Relaxed structures from a DFT study of interstitial Si at the Si core of the Frank partial of vacancy type in SiC (P63mc)

They can include metastable forms and reference structures, such as a clean host or a free molecule. Learned potentials proposed many of the starting structures, and made any amorphous part.

The defect in the perfect supercell (C384Si385), relaxed in r2SCAN:
769
Lattice="15.992 -20.1532 0 15.992 20.1532 0 0 0 12.3107" pbc="T T T"
C 17.776 -15.723 0.001
C 15.994 -13.215 -0.001
C 21.324 -13.225 0.001
Si 19.548 -12.59 0
C 19.547 -10.698 0
Si 15.992 -10.072 -0.001
Si 21.324 -10.076 0
C 10.661 -8.186 0
C 15.992 -8.185 -0.001
C 21.323 -8.189 0
Si 7.107 -7.558 0.001
Si 12.438 -7.556 -0.001
Si 17.77 -7.555 -0.001
Si 23.1 -7.559 0
C 7.107 -5.663 0.002
C 12.438 -5.661 0
C 17.769 -5.662 -0.001
C 23.099 -5.665 -0.001
Si 5.33 -5.042 0.004
Si 10.662 -5.039 0.001
Si 15.993 -5.038 -0.001
Si 26.651 -5.046 -0.001
C 5.326 -3.15 0.007
C 10.662 -3.151 0.002
C 15.992 -3.151 -0.001
Si 3.543 -2.528 0.015
Si 8.885 -2.521 0.004
Si 14.216 -2.52 0
C 3.535 -0.623 0.017
C 8.885 -0.626 0.005
C 14.216 -0.626 0.001
Si 5.329 -0.001 0.011
Si 10.663 -0.003 0.003
Si 15.993 -0.003 -0.001
C 5.332 1.888 0.005
C 10.662 1.885 0.002
C 15.992 1.885 -0.001
Si 7.112 2.518 0.003
Si 12.44 2.515 0.001
C 7.109 4.412 0.002
C 12.439 4.409 0.001
Si 5.335 5.042 0.001
Si 10.663 5.033 0.001
Si 15.993 5.032 -0.001
C 10.661 6.921 0.001
C 15.992 6.919 0
Si 14.216 7.549 0.001
Si 8.885 7.554 0.001
C 8.884 9.447 0.001
C 14.216 9.442 0.002
C 19.547 9.445 0
Si 10.661 10.068 0.002
Si 15.993 10.064 0.002
Si 21.323 10.072 0
C 10.659 11.955 0.002
C 15.994 11.952 0.003
C 21.324 11.961 0.002
Si 12.437 12.58 0.001
Si 17.775 12.578 0.004
C 12.435 14.47 0
C 17.78 14.467 0.005
Si 14.238 17.526 0.015
Si 28.914 0.306 0.95
C 15.113 -15.729 1.538
Si 13.319 -15.115 1.525
Si 18.664 -15.102 1.542
C 13.328 -13.222 1.534
C 18.66 -13.219 1.54
Si 11.549 -12.592 1.534
Si 16.882 -12.587 1.538
C 11.55 -10.697 1.537
C 16.882 -10.695 1.538
C 22.211 -10.702 1.539
Si 7.995 -10.077 1.538
Si 13.326 -10.073 1.537
Si 18.659 -10.073 1.539
C 7.996 -8.188 1.539
C 13.327 -8.185 1.538
C 18.658 -8.186 1.538
C 23.988 -8.192 1.539
Si 9.773 -7.557 1.539
Si 15.104 -7.555 1.538
Si 20.435 -7.556 1.538
Si 25.765 -7.564 1.54
C 9.773 -5.662 1.54
C 15.104 -5.662 1.538
C 20.434 -5.663 1.538
C 25.765 -5.67 1.541
Si 7.996 -5.04 1.541
Si 13.327 -5.039 1.539
Si 18.658 -5.039 1.538
Si 23.989 -5.039 1.538
C 2.646 -3.154 1.548
C 7.995 -3.151 1.542
C 13.327 -3.151 1.539
C 18.657 -3.151 1.537
C 23.988 -3.151 1.536
Si 6.218 -2.523 1.544
Si 11.551 -2.521 1.54
Si 16.881 -2.52 1.538
Si 22.212 -2.519 1.536
Si 27.523 -2.548 1.543
C 27.472 -0.666 1.532
C 6.218 -0.626 1.545
C 11.55 -0.626 1.541
C 16.88 -0.626 1.538
C 22.209 -0.625 1.534
Si 7.998 -0.002 1.543
Si 13.328 -0.003 1.539
Si 18.657 -0.003 1.536
Si 23.99 -0.001 1.526
C 2.667 1.907 1.545
C 7.997 1.886 1.542
C 13.327 1.885 1.539
C 18.657 1.885 1.536
C 23.982 1.888 1.534
C 29.331 1.99 1.543
Si 4.453 2.528 1.544
Si 9.775 2.516 1.541
Si 15.104 2.515 1.538
Si 20.434 2.516 1.534
Si 25.754 2.529 1.524
C 4.447 4.419 1.542
C 9.774 4.41 1.54
C 15.104 4.409 1.538
C 20.434 4.411 1.535
C 25.764 4.423 1.534
Si 7.999 5.036 1.541
Si 13.327 5.032 1.539
Si 18.658 5.032 1.537
Si 23.987 5.039 1.533
C 7.996 6.923 1.54
C 13.327 6.919 1.54
C 18.658 6.921 1.538
C 23.987 6.929 1.535
Si 16.881 7.549 1.539
Si 6.221 7.558 1.54
Si 11.55 7.551 1.54
Si 22.21 7.555 1.537
C 11.549 9.444 1.54
C 16.882 9.442 1.541
C 22.211 9.45 1.539
Si 7.997 10.073 1.54
Si 13.327 10.064 1.541
Si 18.66 10.063 1.54
C 18.662 11.948 1.541
C 13.326 11.951 1.543
Si 15.104 12.578 1.544
Si 20.435 12.589 1.541
C 15.105 14.472 1.547
C 20.436 14.486 1.543
Si 18.657 15.104 1.546
Si 15.11 -17.617 1.551
C 29.275 -3.199 1.565
Si 30.887 -1.026 1.607
C 0.827 -0.602 1.561
Si 2.672 0.03 1.554
Si 13.311 15.076 1.551
Si 16.809 17.58 1.554
C 16.014 -18.233 3.106
Si 17.793 -17.608 3.094
C 17.776 -15.725 3.083
Si 15.994 -15.103 3.079
C 10.661 -13.22 3.074
C 15.994 -13.218 3.077
C 21.325 -13.225 3.079
Si 14.214 -12.59 3.073
Si 19.549 -12.59 3.079
C 8.884 -10.699 3.076
C 14.216 -10.696 3.075
C 19.547 -10.698 3.078
Si 10.661 -10.075 3.076
Si 15.992 -10.073 3.077
Si 21.324 -10.076 3.078
C 10.661 -8.187 3.077
C 15.992 -8.185 3.077
C 21.323 -8.189 3.077
Si 7.108 -7.559 3.079
Si 12.438 -7.556 3.077
Si 17.769 -7.555 3.077
Si 23.1 -7.559 3.078
C 7.108 -5.663 3.08
C 12.438 -5.662 3.077
C 17.769 -5.662 3.076
C 23.1 -5.665 3.077
Si 26.651 -5.05 3.084
Si 5.331 -5.043 3.081
Si 10.662 -5.039 3.078
Si 15.992 -5.038 3.077
Si 21.323 -5.039 3.076
C 5.328 -3.151 3.082
C 10.662 -3.151 3.079
C 15.992 -3.151 3.076
C 21.322 -3.151 3.075
C 26.644 -3.164 3.087
Si 3.546 -2.529 3.081
Si 8.885 -2.521 3.08
Si 14.216 -2.52 3.077
Si 19.546 -2.52 3.075
Si 24.874 -2.522 3.078
C 3.544 -0.624 3.084
C 8.885 -0.626 3.08
C 14.215 -0.626 3.078
C 19.545 -0.626 3.075
C 24.876 -0.626 3.072
Si 5.334 -0.001 3.081
Si 10.663 -0.003 3.079
Si 15.992 -0.003 3.076
Si 21.322 -0.002 3.072
Si 26.655 -0.005 3.073
C 5.334 1.889 3.082
C 10.662 1.885 3.079
C 15.992 1.885 3.076
C 21.32 1.886 3.073
C 26.659 1.888 3.063
Si 7.113 2.519 3.081
Si 12.44 2.515 3.078
Si 17.769 2.515 3.075
Si 23.097 2.517 3.07
Si 28.431 2.536 3.082
C 7.11 4.412 3.08
C 12.439 4.409 3.078
C 17.769 4.409 3.075
C 23.099 4.413 3.072
C 28.428 4.427 3.076
Si 5.336 5.042 3.081
Si 10.663 5.033 3.079
Si 15.993 5.032 3.077
Si 21.323 5.034 3.074
Si 26.651 5.045 3.072
C 10.661 6.92 3.079
C 15.992 6.919 3.078
C 21.323 6.923 3.076
Si 14.216 7.549 3.079
Si 8.885 7.554 3.079
Si 19.547 7.551 3.078
Si 24.875 7.559 3.074
C 8.883 9.447 3.079
C 14.216 9.442 3.08
C 19.547 9.444 3.08
Si 10.661 10.068 3.079
Si 15.993 10.063 3.08
Si 21.323 10.071 3.078
C 10.659 11.954 3.08
C 15.995 11.95 3.083
C 21.324 11.96 3.08
Si 12.437 12.577 3.086
Si 17.777 12.574 3.082
C 12.434 14.466 3.095
C 17.785 14.46 3.085
Si 16.01 15.061 3.1
C 16.034 16.921 3.142
Si 14.254 17.522 3.137
C 30.366 -0.687 3.281
Si 0.102 0.086 3.288
Si 15.098 -17.61 4.637
C 15.103 -15.724 4.62
Si 13.322 -15.103 4.613
Si 18.664 -15.106 4.623
C 13.327 -13.217 4.614
C 18.66 -13.221 4.618
Si 11.549 -12.59 4.612
Si 16.882 -12.589 4.617
C 11.55 -10.696 4.614
C 16.882 -10.696 4.616
C 22.211 -10.702 4.617
Si 7.996 -10.078 4.615
Si 13.327 -10.073 4.614
Si 18.659 -10.074 4.616
C 7.996 -8.189 4.617
C 13.327 -8.185 4.615
C 18.658 -8.187 4.616
C 23.987 -8.193 4.617
Si 9.773 -7.557 4.616
Si 15.104 -7.555 4.615
Si 20.435 -7.557 4.616
Si 25.764 -7.565 4.62
C 9.774 -5.662 4.617
C 15.104 -5.661 4.615
C 20.434 -5.663 4.615
C 25.762 -5.672 4.621
Si 7.997 -5.041 4.619
Si 13.327 -5.039 4.616
Si 18.657 -5.039 4.615
Si 23.987 -5.042 4.617
C 2.685 -3.159 4.633
C 7.997 -3.151 4.619
C 13.327 -3.151 4.616
C 18.656 -3.151 4.614
C 23.984 -3.154 4.615
Si 6.221 -2.523 4.621
Si 11.551 -2.521 4.617
Si 16.88 -2.52 4.615
Si 22.209 -2.521 4.614
Si 27.544 -2.531 4.617
C 6.22 -0.626 4.62
C 11.551 -0.626 4.617
C 16.879 -0.626 4.615
C 22.209 -0.626 4.612
C 27.559 -0.63 4.604
Si 8 -0.002 4.619
Si 13.328 -0.003 4.617
Si 18.656 -0.003 4.613
Si 23.987 -0.002 4.608
Si 29.323 0.014 4.643
C 2.682 1.893 4.629
C 7.999 1.886 4.619
C 13.327 1.885 4.617
C 18.656 1.885 4.613
C 23.988 1.888 4.608
C 29.322 1.897 4.615
Si 4.457 2.526 4.626
Si 9.776 2.516 4.618
Si 15.104 2.515 4.615
Si 20.433 2.516 4.611
Si 25.765 2.519 4.605
C 4.448 4.418 4.62
C 9.774 4.41 4.618
C 15.104 4.409 4.616
C 20.433 4.411 4.612
C 25.764 4.415 4.609
Si 7.999 5.036 4.619
Si 13.328 5.032 4.617
Si 18.657 5.033 4.614
Si 23.987 5.037 4.61
C 7.997 6.924 4.618
C 13.327 6.919 4.618
C 18.658 6.921 4.616
C 23.988 6.926 4.613
Si 16.881 7.549 4.617
Si 6.221 7.558 4.618
Si 11.55 7.55 4.618
Si 22.211 7.555 4.614
C 11.549 9.443 4.618
C 16.882 9.443 4.619
C 22.212 9.45 4.617
Si 7.996 10.073 4.617
Si 13.326 10.062 4.62
Si 18.659 10.066 4.62
C 13.325 11.947 4.624
C 18.661 11.953 4.623
Si 15.103 12.574 4.626
Si 20.437 12.589 4.62
C 15.101 14.463 4.633
C 20.44 14.484 4.622
Si 13.321 15.082 4.637
Si 18.665 15.101 4.624
Si 16.904 17.602 4.65
C 29.31 -3.188 4.655
C 0.973 -0.64 4.707
Si 2.718 0.004 4.657
C 24.879 -0.626 6.145
Si 21.32 -0.002 6.149
Si 26.658 -0.002 6.144
C 21.32 1.886 6.149
C 26.652 1.889 6.144
Si 23.098 2.518 6.146
Si 28.426 2.524 6.149
C 23.098 4.413 6.148
C 28.429 4.42 6.149
Si 26.65 5.041 6.148
C 15.997 -18.262 6.163
Si 17.775 -17.628 6.164
C 17.771 -15.735 6.158
Si 15.993 -15.105 6.159
C 10.661 -13.223 6.151
C 15.994 -13.219 6.155
C 21.325 -13.226 6.157
Si 14.216 -12.587 6.152
Si 19.549 -12.591 6.157
C 8.885 -10.7 6.154
C 14.217 -10.694 6.153
C 19.547 -10.698 6.155
Si 10.661 -10.074 6.153
Si 15.993 -10.072 6.154
Si 21.324 -10.076 6.156
C 10.662 -8.186 6.155
C 15.992 -8.185 6.154
C 21.322 -8.189 6.155
Si 7.109 -7.56 6.157
Si 12.438 -7.555 6.154
Si 17.769 -7.555 6.154
Si 23.099 -7.56 6.155
C 7.111 -5.665 6.158
C 12.439 -5.662 6.155
C 17.769 -5.662 6.154
C 23.097 -5.666 6.154
Si 5.336 -5.044 6.16
Si 10.663 -5.04 6.156
Si 15.992 -5.038 6.154
Si 21.322 -5.04 6.154
Si 26.65 -5.047 6.159
C 5.341 -3.155 6.164
C 10.663 -3.151 6.156
C 15.992 -3.151 6.154
C 21.32 -3.152 6.152
C 26.651 -3.156 6.156
Si 3.57 -2.525 6.169
Si 8.887 -2.521 6.158
Si 14.215 -2.52 6.155
Si 19.544 -2.52 6.153
Si 24.875 -2.522 6.152
C 3.588 -0.628 6.183
C 8.887 -0.626 6.158
C 14.214 -0.626 6.155
C 19.543 -0.626 6.151
C 30.212 -0.625 6.179
Si 0.006 -0.002 6.198
Si 5.353 -0.001 6.17
Si 10.664 -0.003 6.157
Si 15.991 -0.003 6.154
C 5.342 1.889 6.162
C 10.663 1.885 6.157
C 15.991 1.884 6.154
Si 7.116 2.52 6.16
Si 12.44 2.515 6.156
Si 17.768 2.515 6.152
C 7.112 4.413 6.158
C 12.439 4.409 6.156
C 17.768 4.409 6.153
Si 5.336 5.041 6.159
Si 10.663 5.034 6.157
Si 15.992 5.032 6.155
Si 21.322 5.035 6.151
C 10.662 6.921 6.157
C 15.992 6.919 6.156
C 21.323 6.924 6.153
Si 14.216 7.548 6.157
Si 8.886 7.554 6.157
Si 19.546 7.552 6.155
Si 24.876 7.558 6.152
C 8.884 9.447 6.156
C 14.216 9.441 6.159
C 19.547 9.446 6.158
Si 10.661 10.068 6.157
Si 15.994 10.065 6.159
Si 21.323 10.072 6.156
C 10.659 11.954 6.158
C 15.994 11.951 6.162
C 21.325 11.961 6.158
Si 12.436 12.58 6.163
Si 17.77 12.586 6.159
C 12.433 14.471 6.17
C 17.77 14.483 6.162
Si 15.991 15.102 6.165
C 15.993 16.996 6.175
Si 14.214 17.627 6.176
Si 15.098 -17.626 7.697
C 15.103 -15.731 7.694
Si 13.323 -15.103 7.686
Si 18.661 -15.11 7.696
C 13.328 -13.216 7.688
C 18.66 -13.223 7.694
Si 11.549 -12.589 7.689
Si 16.883 -12.587 7.693
C 11.55 -10.695 7.691
C 16.882 -10.695 7.693
C 22.211 -10.702 7.695
Si 7.996 -10.077 7.693
Si 13.327 -10.072 7.692
Si 18.659 -10.073 7.694
C 7.997 -8.189 7.695
C 13.327 -8.185 7.693
C 18.658 -8.186 7.693
C 23.986 -8.193 7.695
Si 9.774 -7.557 7.694
Si 15.104 -7.555 7.693
Si 20.434 -7.557 7.694
Si 25.763 -7.565 7.695
C 9.775 -5.663 7.695
C 15.104 -5.661 7.693
C 20.433 -5.663 7.693
C 25.76 -5.672 7.694
Si 8 -5.041 7.697
Si 13.327 -5.038 7.694
Si 18.657 -5.039 7.693
Si 23.986 -5.042 7.693
C 2.67 -3.152 7.703
C 8.003 -3.153 7.698
C 13.327 -3.151 7.694
C 18.656 -3.151 7.692
C 23.984 -3.154 7.689
C 29.316 -3.155 7.71
Si 6.23 -2.523 7.701
Si 11.551 -2.521 7.696
Si 16.88 -2.52 7.693
Si 22.209 -2.521 7.69
Si 27.538 -2.525 7.695
C 0.898 -0.627 7.716
C 6.236 -0.627 7.704
C 11.55 -0.626 7.696
C 16.878 -0.626 7.692
C 22.206 -0.626 7.685
C 27.54 -0.627 7.681
Si 2.676 0 7.707
Si 8.007 -0.002 7.7
Si 13.327 -0.003 7.695
Si 18.655 -0.003 7.69
Si 23.983 -0.001 7.683
Si 29.314 0.001 7.711
C 2.674 1.889 7.699
C 8.002 1.887 7.698
C 13.327 1.884 7.695
C 18.655 1.885 7.69
C 23.984 1.888 7.683
C 29.316 1.894 7.682
Si 4.45 2.521 7.698
Si 9.778 2.517 7.697
Si 15.104 2.515 7.693
Si 20.431 2.517 7.687
Si 25.76 2.521 7.683
C 4.446 4.415 7.696
C 9.775 4.411 7.696
C 15.104 4.409 7.694
C 20.433 4.411 7.689
C 25.761 4.417 7.684
Si 8 5.037 7.696
Si 13.328 5.032 7.695
Si 18.657 5.033 7.692
Si 23.985 5.038 7.687
C 7.997 6.924 7.696
C 13.327 6.919 7.695
C 18.657 6.921 7.693
C 23.987 6.928 7.69
Si 16.881 7.549 7.695
Si 6.221 7.558 7.695
Si 11.551 7.551 7.696
Si 22.211 7.555 7.692
C 11.55 9.444 7.696
C 16.882 9.443 7.697
C 22.212 9.45 7.694
Si 7.996 10.073 7.695
Si 13.328 10.065 7.697
Si 18.658 10.069 7.696
C 13.328 11.951 7.699
C 18.659 11.959 7.698
Si 15.103 12.585 7.699
Si 20.435 12.591 7.697
C 15.102 14.481 7.702
C 20.436 14.487 7.698
Si 13.323 15.107 7.704
Si 18.659 15.109 7.7
Si 16.881 17.628 7.708
C 15.999 -18.258 9.231
Si 17.774 -17.628 9.232
C 17.771 -15.734 9.234
Si 15.994 -15.101 9.23
C 10.659 -13.216 9.227
C 15.995 -13.216 9.23
C 21.324 -13.226 9.234
Si 14.215 -12.586 9.229
Si 19.549 -12.591 9.232
C 8.884 -10.698 9.232
C 14.216 -10.693 9.23
C 19.547 -10.698 9.232
Si 10.661 -10.074 9.231
Si 15.993 -10.072 9.231
Si 21.324 -10.076 9.233
C 10.662 -8.186 9.233
C 15.993 -8.185 9.232
C 21.322 -8.189 9.233
Si 7.109 -7.559 9.234
Si 12.438 -7.555 9.232
Si 17.77 -7.555 9.232
Si 23.099 -7.559 9.233
C 7.11 -5.664 9.235
C 12.439 -5.661 9.233
C 17.769 -5.662 9.232
C 23.098 -5.666 9.232
Si 5.334 -5.043 9.236
Si 10.663 -5.039 9.234
Si 15.992 -5.038 9.232
Si 21.322 -5.039 9.231
Si 26.648 -5.05 9.231
C 5.338 -3.153 9.237
C 10.663 -3.151 9.236
C 15.992 -3.151 9.232
C 21.32 -3.152 9.229
C 26.646 -3.166 9.227
Si 3.564 -2.525 9.239
Si 8.888 -2.521 9.238
Si 14.216 -2.52 9.233
Si 19.544 -2.52 9.23
Si 24.872 -2.523 9.228
C 3.573 -0.627 9.237
C 8.888 -0.626 9.24
C 14.215 -0.626 9.233
C 19.541 -0.626 9.228
C 24.864 -0.626 9.219
Si 5.345 -0.001 9.237
Si 10.665 -0.003 9.237
Si 15.992 -0.003 9.232
Si 21.318 -0.002 9.225
Si 26.638 -0.004 9.208
Si 31.966 0.005 9.227
C 5.338 1.888 9.237
C 10.664 1.885 9.236
C 15.992 1.884 9.232
C 21.316 1.886 9.224
C 26.648 1.893 9.22
Si 7.114 2.519 9.236
Si 12.44 2.515 9.234
Si 17.769 2.515 9.23
Si 23.092 2.518 9.222
Si 28.424 2.548 9.203
C 7.111 4.413 9.235
C 12.439 4.409 9.234
C 17.769 4.409 9.231
C 23.096 4.414 9.225
C 28.422 4.437 9.217
Si 5.335 5.04 9.234
Si 10.663 5.034 9.235
Si 15.993 5.031 9.232
Si 21.321 5.035 9.228
Si 26.646 5.051 9.221
C 10.662 6.921 9.235
C 15.992 6.919 9.233
C 21.322 6.924 9.23
Si 14.216 7.549 9.234
Si 8.886 7.554 9.235
Si 19.546 7.552 9.232
Si 24.874 7.561 9.229
C 8.884 9.447 9.234
C 14.216 9.441 9.235
C 19.547 9.447 9.233
Si 10.661 10.069 9.234
Si 15.993 10.065 9.235
Si 21.323 10.073 9.233
C 10.66 11.956 9.234
C 15.994 11.953 9.235
C 21.324 11.962 9.234
Si 12.437 12.583 9.236
Si 17.769 12.588 9.236
C 12.433 14.475 9.236
C 17.768 14.486 9.239
Si 15.988 15.106 9.239
C 15.987 17.001 9.237
Si 14.206 17.645 9.249
C 30.19 -0.609 9.261
Si 15.095 -17.593 10.74
C 0.927 -0.637 10.736
C 27.507 -0.65 10.726
C 29.329 1.958 10.717
C 15.106 -15.712 10.769
Si 13.316 -15.099 10.764
Si 18.663 -15.105 10.769
C 13.327 -13.212 10.765
C 18.66 -13.22 10.771
Si 11.547 -12.588 10.768
Si 16.882 -12.587 10.77
C 11.549 -10.694 10.769
C 16.882 -10.695 10.77
C 22.211 -10.702 10.772
Si 7.995 -10.076 10.771
Si 13.326 -10.073 10.77
Si 18.658 -10.073 10.771
C 7.996 -8.188 10.772
C 13.327 -8.185 10.771
C 18.658 -8.186 10.771
C 23.987 -8.193 10.772
Si 9.773 -7.557 10.772
Si 15.104 -7.555 10.771
Si 20.435 -7.556 10.771
Si 25.764 -7.564 10.773
C 9.773 -5.662 10.773
C 15.104 -5.661 10.771
C 20.434 -5.663 10.771
C 25.762 -5.671 10.772
Si 7.997 -5.04 10.774
Si 13.327 -5.039 10.772
Si 18.658 -5.038 10.771
Si 23.987 -5.041 10.77
C 2.676 -3.155 10.775
C 7.996 -3.151 10.776
C 13.327 -3.151 10.772
C 18.657 -3.151 10.77
C 23.983 -3.153 10.766
C 29.311 -3.171 10.776
Si 6.219 -2.522 10.779
Si 11.551 -2.521 10.774
Si 16.881 -2.52 10.771
Si 22.208 -2.52 10.767
Si 27.532 -2.532 10.762
C 6.217 -0.626 10.783
C 11.551 -0.626 10.775
C 16.88 -0.626 10.77
C 22.201 -0.626 10.762
Si 2.695 0.004 10.762
Si 7.998 -0.003 10.778
Si 13.328 -0.003 10.773
Si 18.657 -0.003 10.769
Si 23.976 -0.001 10.759
Si 29.232 0.087 10.802
C 2.673 1.893 10.774
C 7.998 1.886 10.775
C 13.328 1.884 10.773
C 18.656 1.885 10.768
C 23.975 1.889 10.756
Si 4.451 2.524 10.773
Si 9.776 2.516 10.774
Si 15.104 2.515 10.771
Si 20.433 2.516 10.766
Si 25.745 2.534 10.755
C 4.446 4.417 10.773
C 9.774 4.41 10.773
C 15.104 4.409 10.771
C 20.434 4.411 10.768
C 25.759 4.427 10.757
Si 7.999 5.036 10.774
Si 13.328 5.032 10.773
Si 18.658 5.032 10.77
Si 23.984 5.041 10.764
C 7.997 6.924 10.773
C 13.327 6.919 10.773
C 18.657 6.921 10.771
C 23.985 6.93 10.768
Si 16.881 7.55 10.772
Si 6.221 7.558 10.773
Si 11.55 7.551 10.773
Si 22.21 7.557 10.769
C 11.549 9.443 10.773
C 16.882 9.443 10.773
C 22.211 9.451 10.771
Si 7.996 10.073 10.773
Si 13.327 10.063 10.773
Si 18.659 10.067 10.772
C 13.325 11.949 10.774
C 18.66 11.955 10.773
Si 15.102 12.578 10.773
Si 20.436 12.59 10.774
C 15.099 14.468 10.772
C 20.437 14.486 10.774
Si 13.321 15.094 10.773
Si 18.66 15.104 10.777
Si 16.892 17.605 10.765
C 30.295 -0.642 12.223
Si 0.093 0.099 12.175
C 16.001 -18.222 12.296
Si 17.789 -17.604 12.308
Si 15.995 -15.099 12.309
C 10.657 -13.217 12.305
Si 14.214 -12.588 12.307
C 8.883 -10.697 12.309
C 14.216 -10.695 12.309
Si 10.66 -10.074 12.309
Si 21.323 -5.039 12.309
C 21.322 -3.151 12.308
C 26.645 -3.159 12.304
Si 19.546 -2.52 12.309
Si 24.872 -2.513 12.302
C 19.544 -0.626 12.308
C 24.858 -0.621 12.29
Si 21.322 -0.003 12.305
Si 26.648 0.021 12.267
C 21.32 1.886 12.305
C 26.61 1.919 12.29
Si 17.769 2.515 12.308
Si 23.099 2.518 12.302
Si 28.409 2.517 12.266
C 17.769 4.409 12.309
C 23.1 4.414 12.304
C 28.42 4.434 12.291
Si 21.323 5.035 12.306
Si 26.65 5.047 12.299
C 21.323 6.923 12.308
Si 19.546 7.551 12.309
Si 24.874 7.561 12.307
Si 16.003 15.069 12.306
C 16.02 16.939 12.275
